Relaxed crystal structures

LiZnPSe4 (I-4), relaxed in r2SCAN+rVV10:
{"group": "I-4", "cell": {"a": 6.027, "c": 9.362}, "sites": [["Li", "2a", 0, 0, 0], ["Zn", "2b", 0, 0, 0.5], ["P", "2c", 0, 0.5, 0.25], ["Se", "8g", 0.2212, 0.2667, 0.3648]]}

AgZnPS4 (I-4), relaxed in r2SCAN+rVV10:
{"group": "I-4", "cell": {"a": 5.736, "c": 9.245}, "sites": [["Ag", "2a", 0, 0, 0], ["Zn", "2b", 0, 0, 0.5], ["P", "2c", 0, 0.5, 0.25], ["S", "8g", 0.2064, 0.2663, 0.3596]]}

AgZnPSe4 (I-4), relaxed in r2SCAN+rVV10:
{"group": "I-4", "cell": {"a": 5.985, "c": 9.752}, "sites": [["Ag", "2a", 0, 0, 0], ["Zn", "2b", 0, 0, 0.5], ["P", "2c", 0, 0.5, 0.25], ["Se", "8g", 0.2188, 0.2573, 0.3587]]}

ZnAuPS4 (I-4), relaxed in r2SCAN+rVV10:
{"group": "I-4", "cell": {"a": 5.581, "c": 9.514}, "sites": [["Au", "2a", 0, 0, 0], ["Zn", "2b", 0, 0, 0.5], ["P", "2c", 0, 0.5, 0.25], ["S", "8g", 0.2158, 0.2634, 0.358]]}

AgZnPSe4 (I-4), relaxed in r2SCAN+rVV10:
{"group": "I-4", "cell": {"a": 5.653, "c": 10.18}, "sites": [["Ag", "2a", 0, 0, 0], ["P", "2b", 0, 0, 0.5], ["Zn", "2c", 0, 0.5, 0.25], ["Se", "8g", 0.239, 0.1984, 0.3645]]}

ZnAuPS4 (I-4), relaxed in r2SCAN+rVV10:
{"group": "I-4", "cell": {"a": 5.31, "c": 9.867}, "sites": [["Au", "2a", 0, 0, 0], ["P", "2b", 0, 0, 0.5], ["Zn", "2c", 0, 0.5, 0.25], ["S", "8g", 0.2323, 0.1989, 0.3708]]}

HgZnSiSe4 (I-4), relaxed in r2SCAN+rVV10:
{"group": "I-4", "cell": {"a": 5.888, "c": 10.251}, "sites": [["Hg", "2a", 0, 0, 0], ["Zn", "2b", 0, 0, 0.5], ["Si", "2c", 0, 0.5, 0.25], ["Se", "8g", 0.2253, 0.244, 0.3561]]}

HgZnSiSe4 (I-4), relaxed in r2SCAN+rVV10:
{"group": "I-4", "cell": {"a": 5.636, "c": 10.757}, "sites": [["Hg", "2a", 0, 0, 0], ["Si", "2b", 0, 0, 0.5], ["Zn", "2c", 0, 0.5, 0.25], ["Se", "8g", 0.2364, 0.2042, 0.3643]]}

HgZnGeS4 (I-4), relaxed in r2SCAN+rVV10:
{"group": "I-4", "cell": {"a": 5.666, "c": 9.913}, "sites": [["Hg", "2a", 0, 0, 0], ["Zn", "2b", 0, 0, 0.5], ["Ge", "2c", 0, 0.5, 0.25], ["S", "8g", 0.2243, 0.2423, 0.3603]]}

HgZnSnS4 (I-4), relaxed in r2SCAN+rVV10:
{"group": "I-4", "cell": {"a": 5.611, "c": 10.636}, "sites": [["Hg", "2a", 0, 0, 0], ["Zn", "2b", 0, 0, 0.5], ["Sn", "2c", 0, 0.5, 0.25], ["S", "8g", 0.2429, 0.2227, 0.3666]]}

CdZnGeSe4 (I-4), relaxed in r2SCAN:
{"group": "I-4", "cell": {"a": 5.954, "c": 10.49}, "sites": [["Cd", "2a", 0, 0, 0], ["Zn", "2b", 0, 0, 0.5], ["Ge", "2c", 0, 0.5, 0.25], ["Se", "8g", 0.2302, 0.2415, 0.3616]]}

AgZnAuI4 (I-4), relaxed in r2SCAN:
{"group": "I-4", "cell": {"a": 6.462, "c": 12.134}, "sites": [["Ag", "2a", 0, 0, 0], ["Au", "2b", 0, 0, 0.5], ["Zn", "2c", 0, 0.5, 0.25], ["I", "8g", 0.2423, 0.2523, 0.3639]]}

CdZnSiTe4 (I-4), relaxed in r2SCAN+rVV10:
{"group": "I-4", "cell": {"a": 6.331, "c": 11.122}, "sites": [["Cd", "2a", 0, 0, 0], ["Zn", "2b", 0, 0, 0.5], ["Si", "2c", 0, 0.5, 0.25], ["Te", "8g", 0.2343, 0.2408, 0.3593]]}

HgZnGeS4 (I-4), relaxed in r2SCAN+rVV10:
{"group": "I-4", "cell": {"a": 5.228, "c": 11.251}, "sites": [["Zn", "2a", 0, 0, 0], ["Ge", "2b", 0, 0, 0.5], ["Hg", "2c", 0, 0.5, 0.25], ["S", "8g", 0.269, 0.2104, 0.3809]]}
